Relaxed structures from a DFT study of cyclo[C(CHCH)CHCHCHCH] adsorbed on Al/Co-terminated CoAl(110)

They can include metastable forms and reference structures, such as a clean host or a free molecule. Learned potentials proposed many of the starting structures, and made any amorphous part.

A slab (Al32C7Co32H6), relaxed in rev-vdW-DF2 with the first 32 atoms held:
77
Lattice="9.8332 0 0 -3.2777 9.2708 0 0 0 22.5" pbc="T T F"
Al 0 0 6
Co 2.458 0 6
Al 4.917 0 6
Co 7.375 0 6
Co -0.819 2.318 6
Al 1.639 2.318 6
Co 4.097 2.318 6
Al 6.555 2.318 6
Al -1.639 4.635 6
Co 0.819 4.635 6
Al 3.278 4.635 6
Co 5.736 4.635 6
Co -2.458 6.953 6
Al 0 6.953 6
Co 2.458 6.953 6
Al 4.917 6.953 6
Co 0.819 1.159 8.007
Al 3.278 1.159 8.007
Co 5.736 1.159 8.007
Al 8.194 1.159 8.007
Al 0 3.477 8.007
Co 2.458 3.477 8.007
Al 4.917 3.477 8.007
Co 7.375 3.477 8.007
Co -0.819 5.794 8.007
Al 1.639 5.794 8.007
Co 4.097 5.794 8.007
Al 6.555 5.794 8.007
Al -1.639 8.112 8.007
Co 0.819 8.112 8.007
Al 3.278 8.112 8.007
Co 5.736 8.112 8.007
Co 2.472 0.003 9.992
Al 9.828 0.005 10.012
Al 1.636 2.317 10.008
Co 4.097 2.316 9.983
Al 6.545 2.319 10.007
Co 9.013 2.316 9.99
Al -1.635 4.633 10.034
Co 0.805 4.633 10.009
Al 3.284 4.63 10.013
Co 5.734 4.637 9.986
Co -2.453 6.949 10.016
Co 2.459 6.96 10.002
Al 4.92 6.96 10.037
Al 1.646 9.266 10.03
Co 4.108 9.263 10.006
Al 0.017 6.941 10.052
Co 5.726 1.164 11.942
Co 2.454 3.448 11.933
Co 7.356 3.458 11.929
Co 4.103 5.78 11.946
Co 0.769 1.109 12.02
Al 6.553 5.79 12.049
Al -1.588 8.124 11.961
Al 3.273 1.168 12.057
Al 8.129 1.188 12.091
Al -0.008 3.43 12.101
Al 4.91 3.47 12.142
Al 1.683 5.738 12.062
Co -0.781 5.775 12.087
Co 0.854 8.078 12.076
Al 3.3 8.109 12.107
Co 5.784 8.179 12.071
C 9.62 0.275 13.501
C -0.009 6.236 14.026
C -1.456 6.266 14.028
C 6.598 8.214 14.017
H 8.883 0.822 14.139
C 0.488 7.629 14.102
C -1.867 7.686 14.155
C -0.692 8.458 14.229
H 2.592 0.257 14.438
H 0.558 5.425 14.492
H 7.785 5.464 14.477
H 5.87 7.783 14.719
H 1.398 7.868 14.656

A slab (Al32C7Co32H6), relaxed in rev-vdW-DF2 with the first 32 atoms held:
77
Lattice="9.8332 0 0 -3.2777 9.2708 0 0 0 22.5" pbc="T T F"
Al 0 0 6
Co 2.458 0 6
Al 4.917 0 6
Co 7.375 0 6
Co -0.819 2.318 6
Al 1.639 2.318 6
Co 4.097 2.318 6
Al 6.555 2.318 6
Al -1.639 4.635 6
Co 0.819 4.635 6
Al 3.278 4.635 6
Co 5.736 4.635 6
Co -2.458 6.953 6
Al 0 6.953 6
Co 2.458 6.953 6
Al 4.917 6.953 6
Co 0.819 1.159 8.007
Al 3.278 1.159 8.007
Co 5.736 1.159 8.007
Al 8.194 1.159 8.007
Al 0 3.477 8.007
Co 2.458 3.477 8.007
Al 4.917 3.477 8.007
Co 7.375 3.477 8.007
Co -0.819 5.794 8.007
Al 1.639 5.794 8.007
Co 4.097 5.794 8.007
Al 6.555 5.794 8.007
Al -1.639 8.112 8.007
Co 0.819 8.112 8.007
Al 3.278 8.112 8.007
Co 5.736 8.112 8.007
Al 4.906 0.001 10.007
Al 9.83 -0.001 10.008
Al 1.645 2.312 10.013
Co 4.095 2.319 9.985
Al 6.559 2.315 10.033
Co 8.999 2.315 10.009
Co 0.82 4.643 10.002
Al 3.28 4.643 10.037
Co 5.741 4.632 10.016
Al 0.007 6.948 10.03
Co 2.469 6.945 10.006
Co -2.445 6.956 9.992
Al 4.911 6.958 10.012
Co -0.82 9.269 9.983
Co 4.096 9.268 9.99
Al -1.622 4.623 10.052
Co 0.815 1.131 11.933
Co 5.717 1.14 11.929
Co 2.463 3.462 11.946
Co 0.808 8.117 11.943
Al 4.913 3.472 12.048
Al 6.605 5.806 11.961
Co 5.684 8.062 12.02
Al 8.186 1.113 12.101
Al 3.271 1.152 12.143
Al 0.043 3.421 12.063
Co 7.413 3.456 12.086
Co -0.787 5.76 12.076
Al 1.66 5.791 12.107
Co 4.145 5.861 12.07
Al -1.644 8.121 12.057
Al 3.212 8.141 12.091
C 4.704 7.228 13.503
C 6.736 3.946 14.027
C 8.183 3.912 14.026
C 4.961 5.896 14.015
C -1.15 5.304 14.101
H 3.97 7.774 14.142
C 6.328 5.367 14.154
C 7.506 6.136 14.225
H -2.32 7.205 14.437
H -1.086 3.1 14.492
H 6.142 3.145 14.476
H -0.24 5.54 14.656
H 4.231 5.462 14.714

A slab (Al32C7Co32H6), relaxed in rev-vdW-DF2 with the first 32 atoms held:
77
Lattice="9.8332 0 0 -3.2777 9.2708 0 0 0 22.5" pbc="T T F"
Al 0 0 6
Co 2.458 0 6
Al 4.917 0 6
Co 7.375 0 6
Co -0.819 2.318 6
Al 1.639 2.318 6
Co 4.097 2.318 6
Al 6.555 2.318 6
Al -1.639 4.635 6
Co 0.819 4.635 6
Al 3.278 4.635 6
Co 5.736 4.635 6
Co -2.458 6.953 6
Al 0 6.953 6
Co 2.458 6.953 6
Al 4.917 6.953 6
Co 0.819 1.159 8.007
Al 3.278 1.159 8.007
Co 5.736 1.159 8.007
Al 8.194 1.159 8.007
Al 0 3.477 8.007
Co 2.458 3.477 8.007
Al 4.917 3.477 8.007
Co 7.375 3.477 8.007
Co -0.819 5.794 8.007
Al 1.639 5.794 8.007
Co 4.097 5.794 8.007
Al 6.555 5.794 8.007
Al -1.639 8.112 8.007
Co 0.819 8.112 8.007
Al 3.278 8.112 8.007
Co 5.736 8.112 8.007
Co 2.437 0.007 10.002
Al 9.826 0.001 10.045
Co -0.81 2.329 10.035
Al 1.65 2.314 10.028
Co 4.097 2.318 9.978
Al 6.545 2.333 10.023
Al -1.639 4.632 10.022
Co 0.815 4.634 10.006
Al 3.285 4.641 9.984
Co 5.747 4.631 10.004
Al -0.001 6.941 10.042
Co 2.457 6.95 9.978
Al 4.911 6.961 10.044
Co 7.37 6.956 10.019
Al 1.625 9.262 9.982
Co 4.098 9.269 9.994
Co 5.669 1.111 11.895
Co 2.531 3.535 11.904
Co 4.052 5.753 11.942
Co 0.844 8.149 11.935
Co 0.811 1.126 12.049
Al 8.088 1.197 12
Co -0.915 5.759 12.035
Al 3.266 1.183 12.098
Al 0.147 3.469 12.083
Al 4.922 3.456 12.136
Co 7.32 3.556 12.065
Al 1.628 5.828 12.106
Al 6.448 5.849 12.072
Al -1.577 8.1 12.065
Al 3.274 8.075 12.074
Co 5.751 8.167 12.089
C -1.159 4.231 13.435
H -1.337 5.227 13.923
C 0.486 0.174 13.956
C 0.26 1.614 13.967
C 7.993 3.141 14.061
C 5.74 8.766 14.119
C 8.64 1.818 14.182
C 8.042 0.563 14.326
H 0.966 2.305 14.438
H -1.898 9.009 14.415
H 6.978 0.403 14.512
H 5.664 7.826 14.671
H 7.185 3.332 14.78
